Relaxed structures from a DFT study of the reaction O-Zr(C5H5)(NMe2)2* → O-Zr(C5H5)(NMeCH2)* + HNMe2 (hydrogen transfer between ligands; following O-H* + ZrCp(NMe2)3 → O-Zr(C5H5)(NMe2)2* + HNMe2; the grafted Zr is bonded to two O of the surface) on hydroxylated monoclinic ZrO2(-111), with 4.5 bridging OH per nm²

They can include metastable forms and reference structures, such as a clean host or a free molecule. Learned potentials proposed many of the starting structures, and made any amorphous part.

A slab (C7H21NO78Zr37), relaxed in r2SCAN+rVV10 with the first 45 atoms held:
144
Lattice="11.9703 0 0 -4.9808 11.1149 0 0 0 27.5" pbc="T T F"
H 0.136 2.003 6.001
H 6.455 5.707 6.001
H 0.808 9.414 6
H 7.439 2.71 6.131
H 1.79 6.416 6.131
H -3.862 10.115 6.135
O -0.314 2.757 6.399
O 6.005 6.461 6.4
O 0.357 10.167 6.4
O 7.946 3.331 6.665
O 2.297 7.037 6.664
O -3.355 10.739 6.665
O 10.665 0.424 7.316
O 5.014 4.129 7.315
O -0.636 7.834 7.316
O 4.15 0.677 7.63
O 8.146 0.699 7.563
Zr 9.684 2.355 7.648
O -1.501 4.382 7.631
O 2.496 4.404 7.561
Zr 4.033 6.059 7.648
O -3.154 8.109 7.562
O 4.819 8.087 7.63
Zr -1.617 9.764 7.648
Zr 3.741 2.632 8.046
Zr -1.91 6.337 8.046
Zr 4.411 10.042 8.046
Zr 6.226 0.108 8.101
Zr 0.575 3.813 8.1
Zr 6.894 7.518 8.101
O 1.75 2.014 8.175
O 8.07 5.719 8.178
O 2.42 9.424 8.178
Zr 0.501 0.4 8.405
Zr 6.821 4.106 8.405
Zr 1.17 7.811 8.405
O 5.89 2.14 8.743
O 0.24 5.845 8.743
O 6.559 9.55 8.743
O -0.659 2.231 9.026
O 5.661 5.936 9.027
O 0.01 9.641 9.027
O 8.57 3.07 9.241
O 2.919 6.775 9.241
O -2.731 10.48 9.24
O 3.79 3.019 9.973
O -1.865 6.684 9.999
O 4.473 10.421 9.988
O 6.679 0.178 10.304
O 1.017 3.91 10.314
O 7.361 7.582 10.334
O 0.24 0.31 10.546
O 6.572 4.029 10.541
O 0.913 7.727 10.543
Zr 5.556 2.031 10.837
Zr -0.095 5.736 10.845
Zr 6.236 9.437 10.851
O 4.252 0.465 11.043
O 4.927 7.876 11.026
O -1.404 4.163 11.091
Zr -0.271 2.336 11.179
Zr 6.041 6.032 11.181
Zr 0.389 9.741 11.166
Zr -2.68 10.956 11.246
Zr 8.618 3.525 11.295
Zr 2.973 7.277 11.254
O 9.752 1.72 11.438
O 4.082 5.459 11.395
O -1.575 9.123 11.386
Zr 8.425 0.157 11.569
Zr 2.774 3.887 11.561
Zr -2.875 7.556 11.603
O 1.802 1.876 11.842
O 2.459 9.297 11.889
O 8.107 5.523 11.952
O 7.294 1.985 12.054
O 1.649 5.718 12.111
O -3.999 9.397 12.114
O 4.551 2.991 12.384
O -1.086 6.623 12.449
O 5.226 10.297 12.447
O -0.212 2.762 13.211
O 6.081 6.486 13.215
O 0.412 10.11 13.188
O 3.328 7.379 13.397
O -2.312 11.055 13.382
O 8.939 3.553 13.598
O 8.161 0.07 13.677
O 2.439 3.752 13.658
O -3.224 7.449 13.696
Zr 1.544 1.756 13.984
Zr 2.168 9.201 14.035
Zr 7.819 5.44 14.082
O 0.256 0.164 14.249
Zr 4.54 3.251 14.34
Zr 2.15 5.808 14.312
Zr -3.546 9.483 14.318
O 5.632 1.406 14.374
Zr 7.597 1.981 14.387
Zr -1.062 6.983 14.389
O 0.952 7.595 14.377
Zr 5.28 10.666 14.391
O 6.559 3.839 14.483
O 0.202 5.2 14.823
O 4.162 5.237 14.762
Zr 4.962 7.254 14.798
O -1.485 8.915 14.813
O 6.485 8.916 14.845
Zr -0.706 10.952 14.769
Zr -1.209 3.642 14.851
O -2.333 5.481 15.103
O 3.996 9.183 15.112
O 9.867 1.55 15.164
O 3.294 1.782 15.153
O 0.558 2.546 15.698
O 1.104 10.145 15.736
O 6.689 6.31 15.775
O 3.049 6.849 16.047
O -2.688 10.554 16.017
H 1.614 10.885 16.124
O 7.511 1.493 16.33
H 1.135 3.069 16.259
H 1.843 0.21 16.383
H 7.199 6.837 16.397
H 2.588 7.602 16.434
N 10.339 3.581 17.103
H 8.304 4.324 17.058
H 6.253 10.181 17.112
Zr 9.272 1.653 17.201
C 9.019 3.798 17.698
H 0.371 3.545 17.834
H -0.406 5.143 17.845
H 3.697 9.726 17.819
C 5.687 10.735 17.853
C -0.574 4.067 17.985
C 4.352 10.465 18.259
H 0.184 1.104 18.599
C 11.167 0.67 18.663
H 9.058 4.258 18.684
H -0.849 3.91 19.035
C 9.01 0.243 19.303
C 10.141 1.06 19.552
H 8.057 0.309 19.807
H 10.204 1.84 20.296

A slab (C7H21NO78Zr37), relaxed in r2SCAN+rVV10 with the first 45 atoms held:
144
Lattice="11.9703 0 0 -4.9808 11.1149 0 0 0 27.5" pbc="T T F"
H 0.136 2.003 6.001
H 6.455 5.707 6.001
H 0.808 9.414 6
H 7.439 2.71 6.131
H 1.79 6.416 6.131
H -3.862 10.115 6.135
O -0.314 2.757 6.399
O 6.005 6.461 6.4
O 0.357 10.167 6.4
O 7.946 3.331 6.665
O 2.297 7.037 6.664
O -3.355 10.739 6.665
O 10.665 0.424 7.316
O 5.014 4.129 7.315
O -0.636 7.834 7.316
O 4.15 0.677 7.63
O 8.146 0.699 7.563
Zr 9.684 2.355 7.648
O -1.501 4.382 7.631
O 2.496 4.404 7.561
Zr 4.033 6.059 7.648
O -3.154 8.109 7.562
O 4.819 8.087 7.63
Zr -1.617 9.764 7.648
Zr 3.741 2.632 8.046
Zr -1.91 6.337 8.046
Zr 4.411 10.042 8.046
Zr 6.226 0.108 8.101
Zr 0.575 3.813 8.1
Zr 6.894 7.518 8.101
O 1.75 2.014 8.175
O 8.07 5.719 8.178
O 2.42 9.424 8.178
Zr 0.501 0.4 8.405
Zr 6.821 4.106 8.405
Zr 1.17 7.811 8.405
O 5.89 2.14 8.743
O 0.24 5.845 8.743
O 6.559 9.55 8.743
O -0.659 2.231 9.026
O 5.661 5.936 9.027
O 0.01 9.641 9.027
O 8.57 3.07 9.241
O 2.919 6.775 9.241
O -2.731 10.48 9.24
O 3.79 3.019 9.973
O -1.865 6.683 9.998
O 4.473 10.422 9.988
O 6.679 0.178 10.304
O 1.017 3.91 10.314
O 7.361 7.582 10.334
O 0.24 0.31 10.546
O 6.572 4.029 10.541
O 0.914 7.727 10.542
Zr 5.556 2.031 10.837
Zr -0.095 5.736 10.845
Zr 6.236 9.437 10.85
O 4.252 0.465 11.042
O 4.927 7.876 11.026
O -1.404 4.163 11.092
Zr -0.271 2.336 11.179
Zr 6.041 6.032 11.181
Zr 0.389 9.741 11.166
Zr -2.68 10.957 11.247
Zr 8.618 3.525 11.294
Zr 2.973 7.277 11.255
O 9.752 1.72 11.439
O 4.082 5.459 11.396
O -1.575 9.123 11.386
Zr 8.425 0.158 11.568
Zr 2.774 3.887 11.561
Zr -2.875 7.556 11.603
O 1.801 1.876 11.842
O 2.459 9.297 11.889
O 8.107 5.522 11.953
O 7.294 1.985 12.054
O 1.649 5.718 12.111
O -3.998 9.398 12.113
O 4.551 2.991 12.384
O -1.086 6.624 12.448
O 5.225 10.296 12.446
O -0.211 2.763 13.212
O 6.082 6.487 13.216
O 0.412 10.112 13.187
O 3.328 7.379 13.397
O -2.311 11.057 13.381
O 8.94 3.552 13.601
O 8.163 0.071 13.676
O 2.439 3.752 13.658
O -3.224 7.45 13.694
Zr 1.544 1.757 13.985
Zr 2.168 9.202 14.035
Zr 7.818 5.44 14.083
O 0.256 0.164 14.24
Zr 4.54 3.252 14.341
Zr 2.15 5.809 14.313
Zr -3.547 9.484 14.317
O 5.631 1.407 14.374
Zr 7.597 1.98 14.391
Zr -1.062 6.986 14.387
O 0.952 7.595 14.376
Zr 5.281 10.666 14.388
O 6.559 3.838 14.486
Zr -1.209 3.645 14.848
O 0.202 5.201 14.821
O 4.163 5.238 14.762
Zr 4.963 7.255 14.798
O -1.485 8.917 14.814
O 6.485 8.919 14.845
Zr -0.706 10.952 14.769
O -2.333 5.484 15.101
O 3.997 9.184 15.111
O 9.871 1.549 15.166
O 3.294 1.783 15.155
O 0.553 2.54 15.699
O 1.104 10.145 15.734
O 6.688 6.312 15.775
O 3.049 6.85 16.047
O -2.692 10.555 16.017
H 1.616 10.885 16.122
O 7.515 1.473 16.328
H 1.132 3.041 16.278
H 1.841 0.211 16.385
H 7.197 6.834 16.402
H 2.586 7.602 16.436
N 10.325 3.592 17.099
H 8.284 4.328 17.054
Zr 9.278 1.654 17.199
H 6.388 10.278 17.162
C 9.001 3.797 17.689
H 0.375 3.693 17.776
H 3.837 9.69 17.78
H -0.523 5.22 17.853
C 5.772 10.796 17.888
C -0.604 4.131 17.969
C 4.438 10.458 18.245
C 11.168 0.754 18.713
H 0.163 1.238 18.685
H 9.035 4.246 18.681
H -0.836 3.926 19.021
C 9.013 0.218 19.275
C 10.092 1.092 19.566
H 8.04 0.234 19.744
H 10.089 1.871 20.313

A slab (C7H21NO78Zr37), relaxed in r2SCAN+rVV10 with the first 45 atoms held:
144
Lattice="11.9703 0 0 -4.9808 11.1149 0 0 0 27.5" pbc="T T F"
H 0.136 2.003 6.001
H 6.455 5.707 6.001
H 0.808 9.414 6
H 7.439 2.71 6.131
H 1.79 6.416 6.131
H -3.862 10.115 6.135
O -0.314 2.757 6.399
O 6.005 6.461 6.4
O 0.357 10.167 6.4
O 7.946 3.331 6.665
O 2.297 7.037 6.664
O -3.355 10.739 6.665
O 10.665 0.424 7.316
O 5.014 4.129 7.315
O -0.636 7.834 7.316
O 4.15 0.677 7.63
O 8.146 0.699 7.563
Zr 9.684 2.355 7.648
O -1.501 4.382 7.631
O 2.496 4.404 7.561
Zr 4.033 6.059 7.648
O -3.154 8.109 7.562
O 4.819 8.087 7.63
Zr -1.617 9.764 7.648
Zr 3.741 2.632 8.046
Zr -1.91 6.337 8.046
Zr 4.411 10.042 8.046
Zr 6.226 0.108 8.101
Zr 0.575 3.813 8.1
Zr 6.894 7.518 8.101
O 1.75 2.014 8.175
O 8.07 5.719 8.178
O 2.42 9.424 8.178
Zr 0.501 0.4 8.405
Zr 6.821 4.106 8.405
Zr 1.17 7.811 8.405
O 5.89 2.14 8.743
O 0.24 5.845 8.743
O 6.559 9.55 8.743
O -0.659 2.231 9.026
O 5.661 5.936 9.027
O 0.01 9.641 9.027
O 8.57 3.07 9.241
O 2.919 6.775 9.241
O -2.731 10.48 9.24
O 3.787 3.006 9.976
O -1.86 6.703 9.996
O 4.472 10.432 10
O 6.69 0.181 10.318
O 1.023 3.902 10.299
O 7.356 7.599 10.345
O 0.246 0.313 10.542
O 6.567 4.021 10.542
O 0.916 7.73 10.548
Zr 5.568 2.022 10.841
Zr -0.096 5.734 10.841
Zr 6.206 9.459 10.898
O 4.251 0.468 11.044
O 4.916 7.874 11.027
Zr -0.269 2.327 11.127
O -1.407 4.167 11.051
Zr 6.039 6.04 11.168
Zr 0.402 9.75 11.164
Zr -2.675 10.956 11.248
Zr 8.613 3.535 11.282
Zr 2.969 7.268 11.257
O 9.763 1.734 11.441
O 4.077 5.449 11.386
O -1.569 9.127 11.396
Zr 8.473 0.146 11.628
Zr 2.774 3.88 11.561
Zr -2.88 7.562 11.599
O 1.78 1.875 11.866
O 8.097 5.549 11.92
O 2.471 9.299 11.904
O 7.302 1.975 12.08
O 1.636 5.698 12.105
O -3.99 9.41 12.135
O 4.547 2.985 12.39
O -1.107 6.584 12.459
O 5.24 10.305 12.501
O -0.207 2.829 13.161
O 6.075 6.478 13.203
O 0.424 10.132 13.178
O 3.309 7.34 13.384
O -2.329 11.083 13.39
O 8.92 3.61 13.491
O 2.429 3.749 13.671
O -3.231 7.435 13.707
O 8.194 0.089 13.76
Zr 1.546 1.767 14.013
Zr 2.168 9.187 14.028
Zr 7.811 5.46 14.058
O 0.248 0.204 14.345
Zr 4.538 3.252 14.345
Zr 2.141 5.804 14.318
O 0.936 7.59 14.35
Zr -3.544 9.495 14.312
O 5.633 1.423 14.392
Zr 7.607 2.025 14.378
Zr -1.069 6.971 14.391
O 6.564 3.86 14.489
Zr 5.277 10.665 14.612
Zr -1.22 3.628 14.666
O -1.479 8.907 14.745
O 4.166 5.23 14.763
Zr 4.956 7.237 14.786
O 6.505 8.894 14.82
Zr -0.69 10.954 14.76
O 0.196 5.208 14.852
O -2.341 5.427 15.134
O 3.977 9.109 15.06
O 3.276 1.795 15.166
O 9.789 1.807 15.173
O 0.451 2.613 15.727
O 1.094 10.124 15.73
O 6.697 6.318 15.781
O 3.024 6.823 16.045
O -2.553 10.535 16.01
H 0.989 3.226 16.239
H 1.599 10.845 16.153
O 7.447 1.551 16.348
H 7.195 6.976 16.277
H 2.03 0.192 16.425
H 2.583 7.577 16.453
N 5.338 10.812 16.915
H 0.309 0.43 17.074
Zr 9.168 1.524 17.231
H -1.148 4.422 17.235
H 3.507 9.835 17.432
H 7.145 9.797 17.374
C 6.667 10.775 17.52
H 8.187 4.541 17.715
C 10.273 3.767 17.901
C 4.271 10.493 17.853
C 8.893 3.889 18.211
H 6.618 10.964 18.599
H -0.098 2.484 18.779
C -1.132 2.796 18.767
H 4.622 10.131 18.818
C 8.606 2.978 19.247
C 9.807 2.303 19.594
H 7.634 2.805 19.685
H 9.91 1.549 20.359

A slab (C7H21NO78Zr37), relaxed in r2SCAN+rVV10 with the first 45 atoms held:
144
Lattice="11.9703 0 0 -4.9808 11.1149 0 0 0 27.5" pbc="T T F"
H 0.136 2.003 6.001
H 6.455 5.707 6.001
H 0.808 9.414 6
H 7.439 2.71 6.131
H 1.79 6.416 6.131
H -3.862 10.115 6.135
O -0.314 2.757 6.399
O 6.005 6.461 6.4
O 0.357 10.167 6.4
O 7.946 3.331 6.665
O 2.297 7.037 6.664
O -3.355 10.739 6.665
O 10.665 0.424 7.316
O 5.014 4.129 7.315
O -0.636 7.834 7.316
O 4.15 0.677 7.63
O 8.146 0.699 7.563
Zr 9.684 2.355 7.648
O -1.501 4.382 7.631
O 2.496 4.404 7.561
Zr 4.033 6.059 7.648
O -3.154 8.109 7.562
O 4.819 8.087 7.63
Zr -1.617 9.764 7.648
Zr 3.741 2.632 8.046
Zr -1.91 6.337 8.046
Zr 4.411 10.042 8.046
Zr 6.226 0.108 8.101
Zr 0.575 3.813 8.1
Zr 6.894 7.518 8.101
O 1.75 2.014 8.175
O 8.07 5.719 8.178
O 2.42 9.424 8.178
Zr 0.501 0.4 8.405
Zr 6.821 4.106 8.405
Zr 1.17 7.811 8.405
O 5.89 2.14 8.743
O 0.24 5.845 8.743
O 6.559 9.55 8.743
O -0.659 2.231 9.026
O 5.661 5.936 9.027
O 0.01 9.641 9.027
O 8.57 3.07 9.241
O 2.919 6.775 9.241
O -2.731 10.48 9.24
O 3.79 3.019 9.973
O -1.865 6.684 9.999
O 4.473 10.421 9.988
O 6.679 0.178 10.304
O 1.017 3.91 10.314
O 7.361 7.582 10.334
O 0.24 0.309 10.546
O 6.572 4.029 10.541
O 0.913 7.727 10.543
Zr 5.556 2.031 10.837
Zr -0.096 5.736 10.845
Zr 6.237 9.437 10.85
O 4.252 0.465 11.043
O 4.927 7.876 11.026
O -1.404 4.163 11.092
Zr -0.271 2.336 11.179
Zr 6.041 6.032 11.181
Zr 0.389 9.74 11.166
Zr -2.68 10.957 11.246
Zr 8.618 3.525 11.294
Zr 2.973 7.277 11.254
O 9.752 1.72 11.439
O 4.082 5.459 11.396
O -1.575 9.123 11.386
Zr 8.425 0.157 11.568
Zr 2.774 3.887 11.561
Zr -2.875 7.556 11.603
O 1.801 1.876 11.842
O 2.459 9.297 11.889
O 8.107 5.522 11.953
O 7.294 1.985 12.054
O 1.649 5.719 12.111
O -3.999 9.397 12.114
O 4.551 2.992 12.384
O -1.085 6.624 12.449
O 5.226 10.296 12.446
O -0.212 2.762 13.212
O 6.082 6.487 13.216
O 0.412 10.111 13.187
O 3.328 7.378 13.397
O -2.312 11.055 13.381
O 8.94 3.552 13.6
O 8.162 0.071 13.677
O 2.439 3.752 13.658
O -3.223 7.45 13.695
Zr 1.544 1.756 13.984
Zr 2.169 9.201 14.035
Zr 7.819 5.44 14.083
O 0.255 0.165 14.243
Zr 4.54 3.251 14.34
Zr 2.151 5.809 14.312
Zr -3.546 9.483 14.317
O 5.632 1.407 14.372
Zr 7.597 1.981 14.388
Zr -1.061 6.984 14.388
O 0.952 7.595 14.378
Zr 5.281 10.666 14.389
O 6.56 3.838 14.484
Zr -1.208 3.644 14.849
O 0.203 5.201 14.823
O 4.163 5.237 14.761
Zr 4.963 7.254 14.798
O -1.485 8.917 14.814
O 6.485 8.918 14.846
Zr -0.705 10.952 14.768
O -2.332 5.482 15.102
O 3.997 9.183 15.112
O 9.869 1.549 15.166
O 3.295 1.782 15.153
O 0.557 2.544 15.698
O 1.104 10.145 15.735
O 6.689 6.311 15.775
O 3.05 6.849 16.047
O -2.691 10.554 16.017
H 1.615 10.886 16.122
O 7.511 1.487 16.328
H 1.137 3.061 16.261
H 1.841 0.21 16.384
H 7.2 6.838 16.396
H 2.588 7.601 16.434
N 10.334 3.587 17.102
H 8.298 4.33 17.056
Zr 9.272 1.655 17.201
H 6.318 10.23 17.152
C 9.012 3.8 17.694
H 0.373 3.601 17.812
H 3.759 9.705 17.793
H -0.45 5.173 17.852
C 5.721 10.764 17.882
C -0.585 4.09 17.981
C 4.382 10.459 18.252
C 11.151 0.712 18.704
H 0.157 1.172 18.666
H 9.049 4.254 18.683
H -0.844 3.913 19.032
C 8.989 0.227 19.287
C 10.091 1.075 19.567
H 8.021 0.267 19.766
H 10.114 1.854 20.313

A slab (C7H21NO78Zr37), relaxed in r2SCAN+rVV10 with the first 45 atoms held:
144
Lattice="11.9703 0 0 -4.9808 11.1149 0 0 0 27.5" pbc="T T F"
H 0.136 2.003 6.001
H 6.455 5.707 6.001
H 0.808 9.414 6
H 7.439 2.71 6.131
H 1.79 6.416 6.131
H -3.862 10.115 6.135
O -0.314 2.757 6.399
O 6.005 6.461 6.4
O 0.357 10.167 6.4
O 7.946 3.331 6.665
O 2.297 7.037 6.664
O -3.355 10.739 6.665
O 10.665 0.424 7.316
O 5.014 4.129 7.315
O -0.636 7.834 7.316
O 4.15 0.677 7.63
O 8.146 0.699 7.563
Zr 9.684 2.355 7.648
O -1.501 4.382 7.631
O 2.496 4.404 7.561
Zr 4.033 6.059 7.648
O -3.154 8.109 7.562
O 4.819 8.087 7.63
Zr -1.617 9.764 7.648
Zr 3.741 2.632 8.046
Zr -1.91 6.337 8.046
Zr 4.411 10.042 8.046
Zr 6.226 0.108 8.101
Zr 0.575 3.813 8.1
Zr 6.894 7.518 8.101
O 1.75 2.014 8.175
O 8.07 5.719 8.178
O 2.42 9.424 8.178
Zr 0.501 0.4 8.405
Zr 6.821 4.106 8.405
Zr 1.17 7.811 8.405
O 5.89 2.14 8.743
O 0.24 5.845 8.743
O 6.559 9.55 8.743
O -0.659 2.231 9.026
O 5.661 5.936 9.027
O 0.01 9.641 9.027
O 8.57 3.07 9.241
O 2.919 6.775 9.241
O -2.731 10.48 9.24
O 3.79 3.005 9.979
O -1.86 6.707 9.994
O 4.468 10.436 9.999
O 6.689 0.18 10.316
O 1.025 3.899 10.296
O 7.353 7.596 10.344
O 0.246 0.316 10.54
O 6.568 4.019 10.544
O 0.918 7.733 10.55
Zr 5.578 2.02 10.844
Zr -0.099 5.733 10.838
Zr 6.2 9.461 10.896
O 4.249 0.471 11.04
O 4.915 7.871 11.029
Zr -0.265 2.329 11.124
O -1.407 4.168 11.057
Zr 6.039 6.035 11.159
Zr 0.4 9.757 11.163
Zr -2.676 10.96 11.249
Zr 8.609 3.524 11.295
Zr 2.967 7.266 11.256
O 9.769 1.734 11.441
O 4.076 5.444 11.381
O -1.569 9.131 11.404
Zr 8.475 0.157 11.636
Zr 2.777 3.874 11.56
Zr -2.884 7.568 11.593
O 1.784 1.875 11.87
O 8.102 5.545 11.921
O 2.464 9.307 11.914
O 7.301 1.969 12.085
O 1.631 5.69 12.099
O -3.995 9.418 12.126
O 4.559 2.977 12.403
O -1.106 6.593 12.453
O 5.23 10.297 12.493
O -0.194 2.842 13.154
O 6.075 6.451 13.198
O 0.415 10.171 13.18
O 3.305 7.313 13.369
O -2.337 11.083 13.398
O 8.921 3.599 13.508
O 2.436 3.752 13.672
O -3.231 7.454 13.697
O 8.231 0.114 13.781
Zr 1.54 1.77 14.02
Zr 7.815 5.45 14.049
Zr 2.15 9.197 14.022
O 0.225 0.215 14.347
Zr 2.143 5.801 14.306
O 0.936 7.609 14.329
Zr -3.559 9.503 14.312
Zr 4.551 3.249 14.354
Zr -1.071 7.005 14.378
O 5.65 1.426 14.466
Zr 7.613 1.996 14.493
Zr -1.195 3.688 14.643
O 6.583 3.849 14.564
Zr 5.271 10.629 14.615
O 4.171 5.222 14.778
Zr 4.954 7.213 14.766
O -1.484 8.932 14.775
O 6.493 8.88 14.792
Zr -0.705 10.957 14.778
O 0.2 5.254 14.86
O 3.966 9.068 15.008
O -2.335 5.468 15.098
O 3.28 1.792 15.163
O 9.868 1.917 15.275
O 0.48 2.672 15.717
O 1.101 10.135 15.733
O 6.708 6.331 15.775
O 3.002 6.809 16.045
O -2.643 10.536 16.023
H 1.619 10.892 16.1
H 1.033 3.265 16.233
H 7.2 7.02 16.236
O 7.572 1.331 16.391
H 2.53 7.558 16.426
H 1.887 0.157 16.451
N 5.102 10.696 16.84
H -0.024 0.555 17.14
H 8.058 4.644 17.079
H 3.272 9.689 17.148
H -1.21 4.667 17.168
Zr 9.381 1.636 17.258
C 11.063 0.242 17.7
C 4.124 10.07 17.702
C 8.684 4.098 17.77
C 10.106 4.063 17.784
H 4.573 9.278 18.316
H 3.729 10.792 18.475
H 6.346 10.785 18.59
C 8.229 3.303 18.838
C -1.45 3.261 18.876
H 7.195 3.102 19.076
H -0.432 3.038 19.154
C 9.361 2.787 19.522
H 9.342 2.134 20.382
